Relaxed structures from a DFT study of the etch step (*O)3Si(CH3) + HCl(g) → (*O)3SiCl + CH4(g) (HCl replacing CH3) on amorphous SiO2 with 4.1 Si-CH3 per nm²

They can include metastable forms, forms that only their symmetry keeps from distorting, and reference structures, such as a clean host or a free molecule. Many lattices were held, and may come from another functional. Learned potentials proposed many of the starting structures, and made any amorphous part.

A slab (6 C, 1 Cl, 25 H, 54 O and 29 Si atoms), relaxed in r2SCAN+rVV10 with the first 34 atoms held:
115
Lattice="12.0481 0 0 -0.1842 12.0409 0 0 0 27.5" pbc="T T F"
H 6.495 8.504 6
H 1.397 2.37 6.221
H 5.891 4.253 6.189
H 11.44 11.547 6.235
O 0.269 11.591 6.618
O 0.771 2.226 6.933
O 8.161 3.645 7.092
H 10.633 4.226 7.212
Si 6.606 3.958 7.436
Si 6.571 8.685 7.449
Si 0.771 0.764 7.654
O 7.192 10.182 7.743
H 2.94 4.14 7.884
Si 9.444 3.98 8.027
O 5.941 2.668 8.148
O 7.549 7.546 8.092
O 5.076 8.57 8.086
O 2.237 0.405 8.21
O 6.488 5.182 8.481
O 9.145 0.083 8.704
O 11.695 0.874 8.784
O 9.067 5.368 8.81
O 3.884 10.753 8.875
O 9.703 2.679 8.951
Si 7.654 6.183 8.968
Si 7.948 10.878 9
Si 3.326 0.06 9.347
Si 10.2 1.178 9.301
Si 4.285 9.267 9.312
O 8.806 9.659 9.647
O 2.968 8.441 9.835
O 6.863 11.426 10.101
O 5.329 9.28 10.562
O 2.308 11.819 10.685
Si 2.996 4.304 9.334
O 2.982 5.898 9.477
O 4.469 1.165 9.659
Si 5.356 2.52 9.667
O 4.366 3.747 9.987
O 1.778 3.624 10.17
O 7.336 6.454 10.529
Si 2.848 7.03 10.593
O 6.516 2.627 10.812
O 10.333 1.085 10.902
Si 9.224 9.493 11.205
O 1.419 6.817 11.337
O 10.701 10.06 11.44
O 11.711 3.269 11.589
O 4.148 7.025 11.579
Si 1.283 3.336 11.689
O 9.05 7.98 11.717
Si 7.101 11.458 11.711
O 9.02 3.143 11.824
Si 10.441 2.33 11.938
Si 4.982 8.395 11.915
Si 7.572 2.41 12.026
Si 7.711 7.093 11.963
Si 2.031 0.319 12.134
O 7.921 0.841 12.068
O 8.199 10.357 12.094
O 1.981 1.954 12.218
O 0.342 11.861 12.366
O 6.425 7.956 12.513
O 1.662 4.595 12.681
O 5.873 11.223 12.734
Si 1.173 6.154 12.805
O 3.969 9.242 12.848
Si 11.455 10.617 12.755
O 8.081 5.999 13.074
O 0.326 9.359 13.195
O 2.803 11.663 13.245
O 10.735 1.771 13.414
O 11.721 6.191 13.446
O 7.051 2.736 13.534
O 1.952 7.203 13.796
Si 3.387 10.305 13.931
O 10.409 11.197 13.869
H 10.406 4.316 14.188
H 8.921 3.456 14.301
Si 1.164 8.554 14.323
Si 5.994 11.194 14.397
Si 10.312 0.656 14.515
Si 8.57 5.844 14.629
H 7.114 9.086 14.681
H 8.32 10.366 14.684
O 8.749 0.978 14.846
C 9.482 4.249 14.765
O 6.196 0.679 14.912
Si 7.337 1.814 14.891
O 2.268 9.585 14.862
O 4.571 10.652 14.945
Si 11.345 6.636 15.008
O 9.742 6.967 15.014
C 7.321 10.102 15.025
O 0.065 8.036 15.387
H 6.303 5.45 15.461
H 6.748 7.151 15.605
C 7.117 6.128 15.727
H 0.336 0.699 15.819
H 9.733 3.97 15.788
H -0.061 4.383 15.886
C 11.319 0.812 16.042
H 7.305 10.105 16.118
C 11.953 5.41 16.251
H 11.171 1.783 16.523
C 7.106 2.753 16.453
H 6.09 3.156 16.48
H 0.919 5.704 16.535
H 9.449 8.148 16.504
H 7.802 3.562 16.646
H 11.046 0.032 16.759
H 7.357 5.99 16.784
H 11.344 5.436 17.16
H 7.186 2.029 17.271
Cl 9.392 8.662 17.694

A slab (6 C, 1 Cl, 25 H, 54 O and 29 Si atoms), relaxed in r2SCAN+rVV10 with the first 34 atoms held:
115
Lattice="12.0481 0 0 -0.1842 12.0409 0 0 0 27.5" pbc="T T F"
H 6.495 8.504 6
H 1.397 2.37 6.221
H 5.891 4.253 6.189
H 11.44 11.547 6.235
O 0.269 11.591 6.618
O 0.771 2.226 6.933
O 8.161 3.645 7.092
H 10.633 4.226 7.212
Si 6.606 3.958 7.436
Si 6.571 8.685 7.449
Si 0.771 0.764 7.654
O 7.192 10.182 7.743
H 2.94 4.14 7.884
Si 9.444 3.98 8.027
O 5.941 2.668 8.148
O 7.549 7.546 8.092
O 5.076 8.57 8.086
O 2.237 0.405 8.21
O 6.488 5.182 8.481
O 9.145 0.083 8.704
O 11.695 0.874 8.784
O 9.067 5.368 8.81
O 3.884 10.753 8.875
O 9.703 2.679 8.951
Si 7.654 6.183 8.968
Si 7.948 10.878 9
Si 3.326 0.06 9.347
Si 10.2 1.178 9.301
Si 4.285 9.267 9.312
O 8.806 9.659 9.647
O 2.968 8.441 9.835
O 6.863 11.426 10.101
O 5.329 9.28 10.562
O 2.308 11.819 10.685
Si 2.996 4.305 9.334
O 2.982 5.9 9.481
O 4.469 1.165 9.659
Si 5.356 2.52 9.667
O 4.366 3.747 9.986
O 1.776 3.63 10.168
O 7.333 6.458 10.528
Si 2.849 7.032 10.596
O 6.513 2.627 10.815
O 10.332 1.081 10.901
Si 9.226 9.489 11.204
O 1.422 6.822 11.345
O 10.707 10.05 11.436
O 11.706 3.272 11.579
O 4.147 7.029 11.584
Si 1.277 3.339 11.685
O 9.049 7.977 11.72
Si 7.105 11.454 11.711
O 9.018 3.139 11.82
Si 10.441 2.328 11.933
Si 4.983 8.398 11.917
Si 7.571 2.407 12.027
Si 7.709 7.09 11.964
Si 2.032 0.324 12.132
O 7.921 0.839 12.064
O 8.207 10.357 12.095
O 1.979 1.959 12.212
O 0.344 11.864 12.356
O 6.426 7.959 12.514
O 1.65 4.597 12.68
Si 11.466 10.614 12.744
O 5.885 11.214 12.744
Si 1.179 6.157 12.812
O 3.968 9.25 12.847
O 8.074 5.988 13.067
O 0.354 9.363 13.172
O 2.805 11.673 13.248
O 10.747 1.762 13.401
O 11.717 6.212 13.442
O 7.052 2.725 13.539
O 1.954 7.204 13.806
Si 3.393 10.315 13.932
O 10.427 11.187 13.868
H 10.425 4.304 14.158
H 8.948 3.422 14.255
Si 1.178 8.564 14.313
H 4.108 3.199 14.389
Si 6.007 11.186 14.407
Si 10.33 0.651 14.506
Si 8.568 5.802 14.62
C 9.497 4.217 14.728
H 7.112 9.065 14.721
H 8.328 10.336 14.695
O 8.764 0.959 14.833
O 6.218 0.668 14.927
Si 7.358 1.805 14.895
O 2.273 9.594 14.865
O 4.577 10.655 14.948
H 2.438 2.998 14.958
Si 11.308 6.705 14.965
O 9.721 6.937 15.014
C 7.328 10.086 15.044
C 3.484 3.012 15.264
H 6.291 5.392 15.428
O 0.047 8.071 15.364
H 6.749 7.085 15.62
H 3.754 2.049 15.697
H 9.761 3.935 15.746
C 7.11 6.057 15.717
H 0.352 0.656 15.813
C 11.341 0.829 16.027
H 3.628 3.806 15.998
H 7.314 10.108 16.138
Cl -0.035 5.352 16.33
H 11.242 1.834 16.448
C 7.159 2.733 16.466
H 6.161 3.176 16.5
H 7.891 3.508 16.669
H 11.032 0.107 16.787
H 7.343 5.884 16.77
H 7.212 1.993 17.271

A slab (6 C, 1 Cl, 25 H, 54 O and 29 Si atoms), relaxed in r2SCAN+rVV10 with the first 34 atoms held:
115
Lattice="12.0481 0 0 -0.1842 12.0409 0 0 0 27.5" pbc="T T F"
H 6.495 8.504 6
H 1.397 2.37 6.221
H 5.891 4.253 6.189
H 11.44 11.547 6.235
O 0.269 11.591 6.618
O 0.771 2.226 6.933
O 8.161 3.645 7.092
H 10.633 4.226 7.212
Si 6.606 3.958 7.436
Si 6.571 8.685 7.449
Si 0.771 0.764 7.654
O 7.192 10.182 7.743
H 2.94 4.14 7.884
Si 9.444 3.98 8.027
O 5.941 2.668 8.148
O 7.549 7.546 8.092
O 5.076 8.57 8.086
O 2.237 0.405 8.21
O 6.488 5.182 8.481
O 9.145 0.083 8.704
O 11.695 0.874 8.784
O 9.067 5.368 8.81
O 3.884 10.753 8.875
O 9.703 2.679 8.951
Si 7.654 6.183 8.968
Si 7.948 10.878 9
Si 3.326 0.06 9.347
Si 10.2 1.178 9.301
Si 4.285 9.267 9.312
O 8.806 9.659 9.647
O 2.968 8.441 9.835
O 6.863 11.426 10.101
O 5.329 9.28 10.562
O 2.308 11.819 10.685
Si 2.998 4.303 9.334
O 2.986 5.898 9.477
O 4.469 1.165 9.659
Si 5.357 2.519 9.668
O 4.367 3.747 9.987
O 1.779 3.626 10.168
O 7.33 6.457 10.527
Si 2.854 7.029 10.592
O 6.513 2.624 10.816
O 10.332 1.083 10.901
Si 9.221 9.488 11.206
O 1.426 6.821 11.339
O 10.698 10.056 11.444
O 11.708 3.272 11.58
O 4.15 7.026 11.582
Si 1.28 3.336 11.685
O 9.047 7.975 11.716
Si 7.101 11.454 11.712
O 9.017 3.141 11.82
Si 10.439 2.331 11.932
Si 4.983 8.397 11.916
Si 7.571 2.406 12.03
Si 7.707 7.089 11.963
Si 2.029 0.319 12.133
O 7.921 0.838 12.067
O 8.2 10.354 12.096
O 1.978 1.955 12.217
O 0.341 11.86 12.358
O 6.425 7.96 12.514
O 1.658 4.593 12.68
O 5.879 11.215 12.743
Si 1.173 6.153 12.8
O 3.963 9.242 12.847
Si 11.456 10.618 12.753
O 8.067 5.987 13.066
O 0.332 9.359 13.187
O 2.798 11.663 13.249
O 10.739 1.771 13.404
O 11.717 6.205 13.423
O 7.054 2.724 13.541
O 1.945 7.196 13.807
Si 3.388 10.306 13.932
O 10.428 11.197 13.884
H 10.401 4.312 14.165
H 8.925 3.44 14.297
Si 1.166 8.554 14.314
Si 6.002 11.183 14.407
Si 10.331 0.663 14.517
Si 8.566 5.837 14.621
H 7.127 9.071 14.695
H 8.328 10.354 14.715
O 8.765 0.97 14.849
C 9.482 4.241 14.751
O 6.212 0.667 14.924
Si 7.352 1.804 14.897
O 2.265 9.583 14.864
O 4.571 10.65 14.946
Si 11.32 6.63 14.982
O 9.733 6.953 14.99
C 7.325 10.087 15.041
O 0.044 8.046 15.375
H 6.305 5.409 15.469
H 6.724 7.12 15.578
C 7.109 6.106 15.718
H 0.375 0.755 15.783
H 9.746 3.968 15.773
H -0.055 4.384 15.848
C 11.361 0.872 16.02
H 7.301 10.086 16.135
C -0.077 5.41 16.212
H 11.217 1.864 16.456
C 7.132 2.741 16.461
H 6.115 3.142 16.497
H 0.946 5.702 16.466
H 7.827 3.554 16.646
H 10.98 9.031 16.58
H 11.104 0.125 16.776
H 7.358 5.99 16.776
H 11.389 5.437 17.138
H 7.222 2.018 17.278
Cl 10.231 9.48 17.537

A slab (6 C, 1 Cl, 25 H, 54 O and 29 Si atoms), relaxed in r2SCAN+rVV10 with the first 34 atoms held:
115
Lattice="12.0481 0 0 -0.1842 12.0409 0 0 0 27.5" pbc="T T F"
H 6.495 8.504 6
H 1.397 2.37 6.221
H 5.891 4.253 6.189
H 11.44 11.547 6.235
O 0.269 11.591 6.618
O 0.771 2.226 6.933
O 8.161 3.645 7.092
H 10.633 4.226 7.212
Si 6.606 3.958 7.436
Si 6.571 8.685 7.449
Si 0.771 0.764 7.654
O 7.192 10.182 7.743
H 2.94 4.14 7.884
Si 9.444 3.98 8.027
O 5.941 2.668 8.148
O 7.549 7.546 8.092
O 5.076 8.57 8.086
O 2.237 0.405 8.21
O 6.488 5.182 8.481
O 9.145 0.083 8.704
O 11.695 0.874 8.784
O 9.067 5.368 8.81
O 3.884 10.753 8.875
O 9.703 2.679 8.951
Si 7.654 6.183 8.968
Si 7.948 10.878 9
Si 3.326 0.06 9.347
Si 10.2 1.178 9.301
Si 4.285 9.267 9.312
O 8.806 9.659 9.647
O 2.968 8.441 9.835
O 6.863 11.426 10.101
O 5.329 9.28 10.562
O 2.308 11.819 10.685
Si 2.998 4.304 9.334
O 2.986 5.899 9.476
O 4.469 1.165 9.66
Si 5.357 2.519 9.668
O 4.368 3.748 9.987
O 1.781 3.627 10.172
O 7.329 6.455 10.527
Si 2.851 7.029 10.592
O 6.514 2.624 10.816
O 10.334 1.083 10.901
Si 9.224 9.486 11.204
O 1.423 6.817 11.337
O 10.705 10.046 11.437
O 11.709 3.272 11.58
O 4.149 7.026 11.58
Si 1.28 3.337 11.688
O 9.046 7.973 11.715
Si 7.105 11.454 11.712
O 9.019 3.14 11.821
Si 10.441 2.33 11.933
Si 4.983 8.396 11.915
Si 7.572 2.405 12.028
Si 7.707 7.088 11.962
Si 2.029 0.318 12.133
O 7.924 0.838 12.066
O 8.204 10.354 12.095
O 1.975 1.954 12.219
O 0.342 11.855 12.359
O 6.425 7.958 12.514
O 1.655 4.594 12.685
Si 11.46 10.608 12.749
O 5.883 11.217 12.742
Si 1.173 6.156 12.804
O 3.968 9.245 12.847
O 8.068 5.987 13.068
O 0.337 9.356 13.19
O 2.801 11.664 13.248
O 10.744 1.77 13.406
O 11.719 6.206 13.436
O 7.055 2.724 13.54
O 1.955 7.198 13.8
Si 3.389 10.306 13.932
O 10.416 11.191 13.863
H 10.408 4.317 14.16
H 8.931 3.444 14.282
Si 1.169 8.551 14.323
Si 6.002 11.186 14.405
Si 10.329 0.652 14.506
Si 8.571 5.836 14.621
C 9.488 4.24 14.744
H 7.13 9.073 14.693
H 8.328 10.358 14.718
O 8.766 0.968 14.845
O 6.215 0.668 14.926
Si 7.355 1.805 14.895
O 2.271 9.583 14.864
O 4.574 10.651 14.946
Si 11.321 6.657 14.991
O 9.729 6.957 14.998
C 7.325 10.089 15.042
O 0.063 8.042 15.385
H 6.311 5.394 15.461
H 6.72 7.106 15.578
C 7.111 6.094 15.717
H 0.37 0.713 15.784
H 9.748 3.957 15.763
H -0.05 4.399 15.817
C 11.354 0.817 16.018
H 7.289 10.088 16.136
C 11.95 5.411 16.221
H 11.208 1.788 16.499
C 7.138 2.742 16.46
H 6.125 3.151 16.495
H 0.91 5.726 16.511
H 7.84 3.549 16.648
H 11.101 0.044 16.749
H 7.351 5.973 16.776
H 11.326 5.405 17.12
H 7.221 2.018 17.276
H 0.815 3.855 17.88
Cl 0.978 2.991 18.813

A slab (6 C, 1 Cl, 25 H, 54 O and 29 Si atoms), relaxed in r2SCAN+rVV10 with the first 34 atoms held:
115
Lattice="12.0481 0 0 -0.1842 12.0409 0 0 0 27.5" pbc="T T F"
H 6.495 8.504 6
H 1.397 2.37 6.221
H 5.891 4.253 6.189
H 11.44 11.547 6.235
O 0.269 11.591 6.618
O 0.771 2.226 6.933
O 8.161 3.645 7.092
H 10.633 4.226 7.212
Si 6.606 3.958 7.436
Si 6.571 8.685 7.449
Si 0.771 0.764 7.654
O 7.192 10.182 7.743
H 2.94 4.14 7.884
Si 9.444 3.98 8.027
O 5.941 2.668 8.148
O 7.549 7.546 8.092
O 5.076 8.57 8.086
O 2.237 0.405 8.21
O 6.488 5.182 8.481
O 9.145 0.083 8.704
O 11.695 0.874 8.784
O 9.067 5.368 8.81
O 3.884 10.753 8.875
O 9.703 2.679 8.951
Si 7.654 6.183 8.968
Si 7.948 10.878 9
Si 3.326 0.06 9.347
Si 10.2 1.178 9.301
Si 4.285 9.267 9.312
O 8.806 9.659 9.647
O 2.968 8.441 9.835
O 6.863 11.426 10.101
O 5.329 9.28 10.562
O 2.308 11.819 10.685
Si 2.998 4.305 9.335
O 2.986 5.9 9.478
O 4.469 1.165 9.659
Si 5.357 2.519 9.668
O 4.368 3.748 9.987
O 1.781 3.628 10.172
O 7.329 6.457 10.526
Si 2.851 7.03 10.594
O 6.513 2.623 10.817
O 10.332 1.083 10.901
Si 9.225 9.487 11.204
O 1.423 6.818 11.339
O 10.705 10.05 11.436
O 11.709 3.271 11.58
O 4.149 7.026 11.582
Si 1.28 3.338 11.689
O 9.048 7.975 11.715
Si 7.105 11.454 11.711
O 9.017 3.141 11.821
Si 10.44 2.331 11.933
Si 4.983 8.397 11.916
Si 7.572 2.405 12.029
Si 7.708 7.089 11.961
Si 2.03 0.32 12.133
O 7.924 0.838 12.068
O 8.204 10.354 12.094
O 1.978 1.956 12.219
O 0.342 11.86 12.359
O 6.426 7.959 12.514
O 1.653 4.595 12.686
Si 11.46 10.612 12.748
O 5.883 11.215 12.742
Si 1.17 6.157 12.806
O 3.968 9.245 12.847
O 8.07 5.985 13.063
O 0.339 9.36 13.186
O 2.801 11.666 13.248
O 10.74 1.773 13.406
O 11.716 6.207 13.437
O 7.055 2.723 13.541
O 1.952 7.2 13.802
Si 3.388 10.307 13.933
O 10.416 11.193 13.863
H 10.404 4.316 14.174
H 8.925 3.445 14.291
Si 1.166 8.555 14.322
Si 6.003 11.184 14.404
Si 10.329 0.654 14.507
Si 8.566 5.839 14.619
H 7.118 9.067 14.711
H 8.327 10.342 14.691
C 9.481 4.243 14.753
O 6.216 0.666 14.926
O 8.767 0.968 14.851
Si 7.354 1.804 14.897
O 2.27 9.585 14.864
O 4.574 10.651 14.946
Si 11.315 6.663 14.99
O 9.722 6.961 14.995
C 7.328 10.088 15.039
H 6.294 5.41 15.429
O 0.056 8.049 15.382
H 6.715 7.116 15.57
C 7.096 6.1 15.703
H 0.378 0.728 15.765
H 9.735 3.963 15.775
H 11.954 4.404 15.853
C 11.364 0.824 16.013
H 7.313 10.106 16.133
C 11.94 5.427 16.23
H 11.217 1.793 16.496
C 7.132 2.741 16.462
H 6.114 3.14 16.498
H 0.913 5.721 16.494
H 7.827 3.553 16.648
H 11.126 0.048 16.745
H 7.325 5.966 16.763
H 11.332 5.463 17.14
H 7.223 2.018 17.278
H 0.7 3.919 17.987
Cl 0.754 3.057 18.934

A slab (6 C, 1 Cl, 25 H, 54 O and 29 Si atoms), relaxed in r2SCAN+rVV10 with the first 34 atoms held:
115
Lattice="12.0481 0 0 -0.1842 12.0409 0 0 0 27.5" pbc="T T F"
H 6.495 8.504 6
H 1.397 2.37 6.221
H 5.891 4.253 6.189
H 11.44 11.547 6.235
O 0.269 11.591 6.618
O 0.771 2.226 6.933
O 8.161 3.645 7.092
H 10.633 4.226 7.212
Si 6.606 3.958 7.436
Si 6.571 8.685 7.449
Si 0.771 0.764 7.654
O 7.192 10.182 7.743
H 2.94 4.14 7.884
Si 9.444 3.98 8.027
O 5.941 2.668 8.148
O 7.549 7.546 8.092
O 5.076 8.57 8.086
O 2.237 0.405 8.21
O 6.488 5.182 8.481
O 9.145 0.083 8.704
O 11.695 0.874 8.784
O 9.067 5.368 8.81
O 3.884 10.753 8.875
O 9.703 2.679 8.951
Si 7.654 6.183 8.968
Si 7.948 10.878 9
Si 3.326 0.06 9.347
Si 10.2 1.178 9.301
Si 4.285 9.267 9.312
O 8.806 9.659 9.647
O 2.968 8.441 9.835
O 6.863 11.426 10.101
O 5.329 9.28 10.562
O 2.308 11.819 10.685
Si 2.998 4.303 9.334
O 2.986 5.898 9.475
O 4.469 1.165 9.659
Si 5.358 2.519 9.668
O 4.368 3.747 9.987
O 1.78 3.625 10.169
O 7.331 6.455 10.528
Si 2.855 7.029 10.59
O 6.513 2.622 10.818
O 10.333 1.082 10.901
Si 9.222 9.486 11.205
O 1.427 6.82 11.337
O 10.7 10.051 11.441
O 11.709 3.27 11.581
O 4.151 7.025 11.578
Si 1.28 3.335 11.686
O 9.046 7.973 11.716
Si 7.102 11.453 11.712
O 9.017 3.14 11.821
Si 10.44 2.33 11.933
Si 4.983 8.396 11.915
Si 7.571 2.404 12.031
Si 7.707 7.087 11.965
Si 2.029 0.318 12.133
O 7.923 0.836 12.068
O 8.201 10.353 12.095
O 1.977 1.953 12.218
O 0.342 11.856 12.358
O 6.425 7.959 12.514
O 1.659 4.592 12.68
O 5.878 11.216 12.741
Si 1.175 6.153 12.799
O 3.964 9.242 12.847
Si 11.457 10.613 12.751
O 8.065 5.99 13.074
O 0.332 9.356 13.189
O 2.799 11.663 13.249
O 10.74 1.768 13.404
O 11.719 6.207 13.42
O 7.056 2.721 13.543
O 1.948 7.195 13.806
Si 3.389 10.306 13.932
O 10.425 11.193 13.877
H 10.405 4.31 14.159
H 8.925 3.444 14.288
Si 1.169 8.553 14.315
Si 6.004 11.181 14.405
Si 10.333 0.657 14.515
Si 8.574 5.837 14.627
C 9.487 4.239 14.746
H 7.118 9.065 14.704
H 8.327 10.341 14.688
O 6.216 0.664 14.926
O 8.769 0.967 14.852
Si 7.356 1.801 14.899
O 2.267 9.582 14.864
O 4.573 10.649 14.946
Si 11.328 6.627 14.982
O 9.742 6.952 14.993
C 7.328 10.085 15.033
O 0.051 8.043 15.38
H 6.324 5.405 15.511
H 6.74 7.118 15.606
C 7.13 6.105 15.741
H 0.385 0.751 15.761
H 9.752 3.958 15.765
H -0.035 4.377 15.828
C 11.372 0.849 16.013
H 7.321 10.099 16.127
C -0.062 5.401 16.202
H 11.222 1.829 16.474
C 7.138 2.737 16.465
H 6.117 3.125 16.511
H 0.96 5.696 16.457
H 7.826 3.558 16.643
H 10.999 9.004 16.631
H 11.133 0.082 16.753
H 7.401 5.995 16.794
H 11.405 5.415 17.128
H 7.246 2.015 17.281
Cl 10.263 9.455 17.596

A slab (5 C, 1 Cl, 21 H, 54 O and 29 Si atoms), relaxed in r2SCAN+rVV10 with the first 34 atoms held:
110
Lattice="12.0481 0 0 -0.1842 12.0409 0 0 0 27.5" pbc="T T F"
H 6.495 8.504 6
H 1.397 2.37 6.221
H 5.891 4.253 6.189
H 11.44 11.547 6.235
O 0.269 11.591 6.618
O 0.771 2.226 6.933
O 8.161 3.645 7.092
H 10.633 4.226 7.212
Si 6.606 3.958 7.436
Si 6.571 8.685 7.449
Si 0.771 0.764 7.654
O 7.192 10.182 7.743
H 2.94 4.14 7.884
Si 9.444 3.98 8.027
O 5.941 2.668 8.148
O 7.549 7.546 8.092
O 5.076 8.57 8.086
O 2.237 0.405 8.21
O 6.488 5.182 8.481
O 9.145 0.083 8.704
O 11.695 0.874 8.784
O 9.067 5.368 8.81
O 3.884 10.753 8.875
O 9.703 2.679 8.951
Si 7.654 6.183 8.968
Si 7.948 10.878 9
Si 3.326 0.06 9.347
Si 10.2 1.178 9.301
Si 4.285 9.267 9.312
O 8.806 9.659 9.647
O 2.968 8.441 9.835
O 6.863 11.426 10.101
O 5.329 9.28 10.562
O 2.308 11.819 10.685
Si 2.996 4.306 9.335
O 2.984 5.901 9.48
O 4.469 1.166 9.659
Si 5.356 2.52 9.667
O 4.366 3.748 9.986
O 1.778 3.631 10.173
O 7.333 6.458 10.528
Si 2.85 7.031 10.596
O 6.513 2.625 10.814
O 10.333 1.082 10.901
Si 9.227 9.489 11.203
O 1.423 6.819 11.346
O 10.707 10.054 11.435
O 11.708 3.271 11.58
O 4.148 7.028 11.584
Si 1.279 3.34 11.69
O 9.051 7.977 11.719
Si 7.106 11.454 11.712
O 9.018 3.14 11.817
Si 10.441 2.33 11.933
Si 4.984 8.398 11.917
Si 7.571 2.407 12.026
Si 7.71 7.091 11.963
Si 2.034 0.325 12.132
O 7.922 0.839 12.065
O 8.207 10.357 12.095
O 1.982 1.96 12.216
O 0.344 11.868 12.358
O 6.427 7.959 12.514
O 1.65 4.597 12.688
Si 11.464 10.619 12.744
O 5.886 11.213 12.744
Si 1.179 6.157 12.814
O 3.969 9.248 12.848
O 8.076 5.988 13.065
O 0.352 9.368 13.173
O 2.807 11.671 13.246
O 10.74 1.767 13.403
O 11.717 6.213 13.446
O 7.054 2.726 13.537
O 1.952 7.208 13.805
Si 3.395 10.315 13.931
O 10.422 11.192 13.865
H 10.424 4.305 14.182
H 8.939 3.435 14.253
Si 1.177 8.569 14.312
Si 6.007 11.188 14.408
Si 10.328 0.654 14.508
Si 8.566 5.811 14.62
C 9.488 4.223 14.738
H 7.116 9.071 14.719
H 8.329 10.344 14.7
O 8.764 0.966 14.844
O 6.214 0.672 14.922
Si 7.355 1.809 14.894
O 2.273 9.597 14.865
O 4.578 10.654 14.947
Si 11.305 6.712 14.966
O 9.718 6.946 15.011
C 7.33 10.091 15.047
H 6.285 5.414 15.428
O 0.046 8.076 15.364
H 6.747 7.107 15.601
C 7.104 6.079 15.71
H 0.359 0.66 15.794
H 9.736 3.933 15.758
C 11.35 0.827 16.021
H 7.313 10.11 16.141
Cl -0.05 5.364 16.341
H 11.252 1.827 16.453
C 7.137 2.739 16.462
H 6.132 3.171 16.488
H 7.856 3.525 16.668
H 11.055 0.096 16.778
H 7.335 5.919 16.766
H 7.191 2.004 17.271
